Relaxed crystal structures

Ni2WO6 (C2/c), relaxed in r2SCAN+U:
{"group": "C2/c", "cell": {"a": 5.503, "b": 5.521, "c": 14.282, "beta": 99.85}, "sites": [["Ni", "8f", 0.158, 0.1253, 0.0764], ["W", "4e", 0, 0.4376, 0.25], ["O", "8f", 0.0641, 0.3781, 0.3811], ["O", "8f", 0.0963, 0.125, 0.9385], ["O", "8f", 0.2453, 0.1491, 0.2387]]}

Ni2WO6 (P42/mnm), relaxed in r2SCAN+U:
{"group": "P4_2/mnm", "cell": {"a": 4.568, "c": 8.681}, "sites": [["W", "2a", 0, 0, 0], ["Ni", "4e", 0, 0, 0.3342], ["O", "4f", 0.3035, 0.3035, 0], ["O", "8j", 0.3079, 0.3079, 0.3347]]}

Ni2WO6 (P312), relaxed in r2SCAN+U:
{"group": "P312", "cell": {"a": 4.879, "c": 4.442}, "sites": [["Ni", "1a", 0, 0, 0], ["Ni", "1d", "1/3", "2/3", 0.5], ["W", "1f", "2/3", "1/3", 0.5], ["O", "6l", 0.3496, -0.0055, 0.2656]]}

Ni2WO6 (Pbcn), relaxed in r2SCAN+U:
{"group": "Pbcn", "cell": {"a": 4.473, "b": 17.062, "c": 4.874}, "sites": [["Ni", "4c", 0, 0.0528, 0.25], ["W", "4c", 0, 0.3915, 0.25], ["Ni", "4c", 0, 0.7174, 0.25], ["O", "8d", 0.2716, 0.1317, 0.433], ["O", "8d", 0.2609, 0.4583, 0.4072], ["O", "8d", 0.2912, 0.7915, 0.4114]]}

Ni2WO6 (Pbcn), relaxed in r2SCAN+U:
{"group": "Pbcn", "cell": {"a": 4.439, "b": 17.936, "c": 4.908}, "sites": [["Ni", "4c", 0, 0.0515, 0.25], ["W", "4c", 0, 0.3978, 0.25], ["Ni", "4c", 0, 0.7124, 0.25], ["O", "8d", 0.272, 0.1265, 0.4397], ["O", "8d", 0.2603, 0.4595, 0.4105], ["O", "8d", 0.3662, 0.7831, 0.3447]]}

Ni2WO6 (P-1), relaxed in r2SCAN+U:
{"group": "P-1", "cell": {"a": 13.993, "b": 5.7, "c": 4.872, "alpha": 90.22, "beta": 83.62, "gamma": 87.08}, "sites": [["Ni", "2i", -0.0017, 0.6533, 0.2516], ["Ni", "2i", 0.3214, 0.6465, 0.1432], ["Ni", "2i", 0.4951, 0.1268, 0.7494], ["Ni", "2i", 0.4982, 0.6252, 0.7503], ["W", "2i", 0.1727, 0.1824, 0.1936], ["W", "2i", 0.1587, 0.819, 0.7042], ["O", "2i", 0.0931, 0.1172, 0.5439], ["O", "2i", 0.0864, 0.8877, 0.0382], ["O", "2i", 0.0764, 0.38, 0.0642], ["O", "2i", 0.0781, 0.6221, 0.5567], ["O", "2i", 0.2336, 0.0928, 0.8612], ["O", "2i", 0.2359, 0.8916, 0.3509], ["O", "2i", 0.2494, 0.3882, 0.3018], ["O", "2i", 0.2504, 0.6332, 0.8199], ["O", "2i", 0.4338, 0.1398, 0.4337], ["O", "2i", 0.4309, 0.6261, 0.4308], ["O", "2i", 0.4273, 0.4024, 0.9551], ["O", "2i", 0.4292, 0.865, 0.956]]}

Ni2WO6 (P2/c), relaxed in r2SCAN+U:
{"group": "P2/c", "cell": {"a": 15.669, "b": 5.95, "c": 5.076, "beta": 87.53}, "sites": [["Ni", "4g", 0.0774, 0.124, 0.5818], ["Ni", "4g", 0.0779, 0.6191, 0.5648], ["W", "4g", 0.2431, 0.1793, 0.2082], ["O", "2e", 0, 0.1248, 0.25], ["O", "2e", 0, 0.6235, 0.25], ["O", "4g", 0.1541, 0.1239, 0.9317], ["O", "4g", 0.1517, 0.3503, 0.3785], ["O", "4g", 0.2906, 0.0815, 0.5142], ["O", "4g", 0.3076, 0.3818, 0.0817], ["O", "4g", 0.5188, 0.2518, 0.1438]]}

Ni2WO6 (P-3), relaxed in r2SCAN+U:
{"group": "P-3", "cell": {"a": 5.086, "c": 21.123}, "sites": [["Ni", "2d", "1/3", "2/3", 0.0087], ["Ni", "2d", "2/3", "1/3", 0.1207], ["Ni", "2d", "1/3", "2/3", 0.2123], ["Ni", "2c", 0, 0, 0.2289], ["W", "2c", 0, 0, 0.1009], ["W", "2d", "2/3", "1/3", 0.3039], ["O", "6g", 0.3327, 0.0226, 0.0548], ["O", "6g", 0.697, -0.0102, 0.1601], ["O", "6g", 0.3393, -0.0089, 0.2739], ["O", "2d", "2/3", "1/3", 0.3844], ["O", "2d", "1/3", "2/3", 0.4088], ["O", "2d", "1/3", "2/3", 0.4658]]}

Ni2WO6 (P-1), relaxed in r2SCAN+U:
{"group": "P-1", "cell": {"a": 29.332, "b": 5.874, "c": 5.02, "alpha": 90.68, "beta": 88.72, "gamma": 92.7}, "sites": [["Ni", "2i", 0.0007, 0.6503, 0.2581], ["Ni", "2i", 0.1614, 0.6158, 0.2151], ["Ni", "2i", 0.16, 0.3519, 0.7068], ["Ni", "2i", 0.1655, 0.0987, 0.2207], ["Ni", "2i", 0.2419, 0.1183, 0.8806], ["Ni", "2i", 0.2425, 0.8703, 0.3964], ["Ni", "2i", 0.2412, 0.6199, 0.8611], ["Ni", "2i", 0.2441, 0.3798, 0.3628], ["W", "2i", 0.07, 0.1678, 0.2322], ["W", "2i", 0.0835, 0.8179, 0.7369], ["W", "2i", 0.3316, 0.198, 0.5245], ["W", "2i", 0.3313, 0.8341, 0.0235], ["O", "2i", 0.0421, 0.1115, 0.5557], ["O", "2i", 0.0439, 0.8861, 0.0649], ["O", "2i", 0.0363, 0.375, 0.0854], ["O", "2i", 0.0382, 0.6303, 0.5948], ["O", "2i", 0.1122, 0.0985, 0.9183], ["O", "2i", 0.1135, 0.8866, 0.4205], ["O", "2i", 0.1187, 0.3439, 0.3586], ["O", "2i", 0.1187, 0.6183, 0.8755], ["O", "2i", 0.2023, 0.1299, 0.5435], ["O", "2i", 0.2006, 0.598, 0.5326], ["O", "2i", 0.1986, 0.3656, 0.0345], ["O", "2i", 0.2027, 0.8616, 0.07], ["O", "2i", 0.2846, 0.1257, 0.2386], ["O", "2i", 0.2835, 0.8814, 0.7382], ["O", "2i", 0.2826, 0.3582, 0.6909], ["O", "2i", 0.2821, 0.6507, 0.182], ["O", "2i", 0.3568, 0.1043, 0.8356], ["O", "2i", 0.3573, 0.9358, 0.3359], ["O", "2i", 0.3662, 0.4088, 0.3992], ["O", "2i", 0.3658, 0.6375, 0.8956], ["O", "2i", 0.4553, 0.2205, 0.0985], ["O", "2i", 0.4549, 0.3523, 0.9166], ["O", "2i", 0.4535, 0.8714, 0.6008], ["O", "2i", 0.4567, 0.7356, 0.4204]]}

Ni2WO6 (P-1), relaxed in r2SCAN+U:
{"group": "P-1", "cell": {"a": 27.807, "b": 5.649, "c": 4.879, "alpha": 90.05, "beta": 86.43, "gamma": 88.76}, "sites": [["Ni", "2i", -0.0001, 0.6594, 0.25], ["Ni", "2i", 0.1671, 0.6387, 0.1924], ["Ni", "2i", 0.1681, 0.3248, 0.6924], ["Ni", "2i", 0.3285, 0.6403, 0.1359], ["Ni", "2i", 0.4169, 0.1354, 0.7851], ["Ni", "2i", 0.4184, 0.6355, 0.7851], ["Ni", "2i", 0.4191, 0.3857, 0.2859], ["Ni", "2i", 0.419, 0.8846, 0.2861], ["W", "2i", 0.0838, 0.1726, 0.2204], ["W", "2i", 0.0834, 0.8096, 0.7207], ["W", "2i", 0.2533, 0.1697, 0.1632], ["W", "2i", 0.2481, 0.8026, 0.6703], ["O", "2i", 0.047, 0.1025, 0.552], ["O", "2i", 0.0469, 0.8881, 0.0524], ["O", "2i", 0.0406, 0.3746, 0.083], ["O", "2i", 0.0403, 0.6171, 0.5822], ["O", "2i", 0.1198, 0.0964, 0.8883], ["O", "2i", 0.1199, 0.8784, 0.3885], ["O", "2i", 0.1268, 0.3647, 0.364], ["O", "2i", 0.1262, 0.6073, 0.8615], ["O", "2i", 0.2145, 0.0939, 0.4984], ["O", "2i", 0.2107, 0.8701, -0.0052], ["O", "2i", 0.206, 0.3598, 0.0227], ["O", "2i", 0.2067, 0.6007, 0.5213], ["O", "2i", 0.2847, 0.0821, 0.8408], ["O", "2i", 0.2864, 0.8775, 0.3294], ["O", "2i", 0.293, 0.3774, 0.2858], ["O", "2i", 0.2936, 0.6206, 0.8025], ["O", "2i", 0.3853, 0.139, 0.4608], ["O", "2i", 0.3842, 0.639, 0.4553], ["O", "2i", 0.3827, 0.4061, 0.9758], ["O", "2i", 0.382, 0.8712, 0.9783], ["O", "2i", 0.451, 0.1313, 0.1053], ["O", "2i", 0.4525, 0.6319, 0.1037], ["O", "2i", 0.4521, 0.3888, 0.6048], ["O", "2i", 0.452, 0.876, 0.6058]]}

Ni2WO6 (P-3), relaxed in r2SCAN+U:
{"group": "P-3", "cell": {"a": 5.05, "c": 19.568}, "sites": [["Ni", "2d", "1/3", "2/3", 0.0133], ["Ni", "2d", "2/3", "1/3", 0.117], ["Ni", "2d", "2/3", "1/3", 0.2436], ["Ni", "2d", "1/3", "2/3", 0.2306], ["W", "2c", 0, 0, 0.1179], ["W", "2c", 0, 0, 0.3271], ["O", "6g", 0.321, 0.0133, 0.0609], ["O", "6g", 0.692, 0.0104, 0.1751], ["O", "6g", 0.3359, -0.0086, 0.2961], ["O", "2c", 0, 0, 0.4138], ["O", "2d", "1/3", "2/3", 0.4405], ["O", "2d", "1/3", "2/3", 0.502]]}

Ni2WO6 (P3), relaxed in r2SCAN+U:
{"group": "P3", "cell": {"a": 5.088, "c": 21.086}, "sites": [["Ni", "1b", "1/3", "2/3", 0.01], ["Ni", "1c", "2/3", "1/3", -0.0141], ["W", "1c", "2/3", "1/3", 0.1168], ["Ni", "1b", "1/3", "2/3", 0.2151], ["Ni", "1a", 0, 0, 0.2234], ["Ni", "1a", 0, 0, 0.0954], ["W", "1c", "2/3", "1/3", 0.3028], ["O", "3d", 0.3749, 0.0337, 0.057], ["O", "3d", 0.6839, 0.0216, 0.163], ["O", "3d", 0.3329, -0.0078, 0.2736], ["O", "1c", "2/3", "1/3", 0.3832], ["O", "1b", "1/3", "2/3", 0.4072], ["O", "1b", "1/3", "2/3", 0.4643], ["Ni", "1b", "1/3", "2/3", -0.1215], ["Ni", "1c", "2/3", "1/3", -0.2135], ["Ni", "1a", 0, 0, -0.23], ["W", "1a", 0, 0, -0.1019], ["W", "1b", "1/3", "2/3", -0.3052], ["O", "3d", 0.6677, -0.0272, -0.0556], ["O", "3d", 0.3037, 0.0108, -0.1613], ["O", "3d", 0.6608, 0.0086, -0.2754], ["O", "1b", "1/3", "2/3", -0.3859], ["O", "1c", "2/3", "1/3", -0.4109], ["O", "1c", "2/3", "1/3", -0.468]]}

Ni2WO6 (Pc), relaxed in r2SCAN+U:
{"group": "Pc", "cell": {"a": 4.68, "b": 16.348, "c": 4.836, "beta": 90.67}, "sites": [["Ni", "2a", 0, 0.0557, 0], ["Ni", "2a", 0.0036, 0.289, 0.5031], ["Ni", "2a", 0.1725, 0.4299, 0.2217], ["Ni", "2a", 0.6618, 0.4278, 0.7318], ["W", "2a", 0.4996, 0.1098, 0.5004], ["W", "2a", 0.4998, 0.2377, 0.0004], ["O", "2a", 0.0799, 0.4511, 0.812], ["O", "2a", 0.2444, 0.0417, 0.6536], ["O", "2a", 0.2457, 0.3967, 0.6314], ["O", "2a", 0.251, 0.305, 0.164], ["O", "2a", 0.2772, 0.2091, 0.6823], ["O", "2a", 0.2824, 0.1368, 0.1801], ["O", "2a", 0.5827, 0.4519, 0.1431], ["O", "2a", 0.7184, 0.1371, 0.82], ["O", "2a", 0.722, 0.2105, 0.3174], ["O", "2a", 0.7387, 0.3058, 0.8243], ["O", "2a", 0.757, 0.0422, 0.3468], ["O", "2a", 0.7707, 0.4053, 0.3332]]}

NiO2 (Pa-3), relaxed in r2SCAN+U:
{"group": "Pa-3", "cell": {"a": 4.774}, "sites": [["Ni", "4a", 0, 0, 0], ["O", "8c", 0.4109, 0.4109, 0.4109]]}

Ni2WO6 (Pc), relaxed in r2SCAN+U:
{"group": "Pc", "cell": {"a": 4.681, "b": 32.45, "c": 4.852, "beta": 90.4}, "sites": [["Ni", "2a", 0.0002, 0.0279, 0], ["Ni", "2a", 0, 0.1467, 0.5], ["Ni", "2a", 0.0001, 0.2026, 0.0001], ["Ni", "2a", 0.004, 0.32, 0.5033], ["Ni", "2a", 0.1728, 0.3908, 0.2212], ["Ni", "2a", 0.6605, 0.3898, 0.7304], ["Ni", "2a", 0.1665, 0.4629, 0.7236], ["Ni", "2a", 0.6677, 0.463, 0.2246], ["W", "2a", 0.5002, 0.0554, 0.5001], ["W", "2a", 0.5001, 0.1193, 0], ["W", "2a", 0.4995, 0.23, 0.5005], ["W", "2a", 0.5003, 0.2941, 0.0005], ["O", "2a", 0.2431, 0.0213, 0.6536], ["O", "2a", 0.2429, 0.1534, 0.1535], ["O", "2a", 0.2827, 0.106, 0.6802], ["O", "2a", 0.2828, 0.0686, 0.1801], ["O", "2a", 0.7176, 0.0686, 0.82], ["O", "2a", 0.7175, 0.106, 0.32], ["O", "2a", 0.7573, 0.1534, 0.8467], ["O", "2a", 0.7573, 0.0213, 0.3465], ["O", "2a", 0.077, 0.402, 0.8126], ["O", "2a", 0.2442, 0.1956, 0.6536], ["O", "2a", 0.244, 0.3747, 0.6313], ["O", "2a", 0.251, 0.328, 0.1642], ["O", "2a", 0.2776, 0.28, 0.6832], ["O", "2a", 0.2829, 0.2433, 0.1809], ["O", "2a", 0.5839, 0.402, 0.1412], ["O", "2a", 0.7181, 0.2435, 0.8192], ["O", "2a", 0.7221, 0.2806, 0.3163], ["O", "2a", 0.7387, 0.3285, 0.8236], ["O", "2a", 0.7572, 0.196, 0.3468], ["O", "2a", 0.7701, 0.3784, 0.3317], ["O", "2a", 0.0808, 0.4503, 0.312], ["O", "2a", 0.5771, 0.4499, 0.6359], ["O", "2a", 0.2566, 0.4767, 0.1337], ["O", "2a", 0.7559, 0.4762, 0.8148]]}
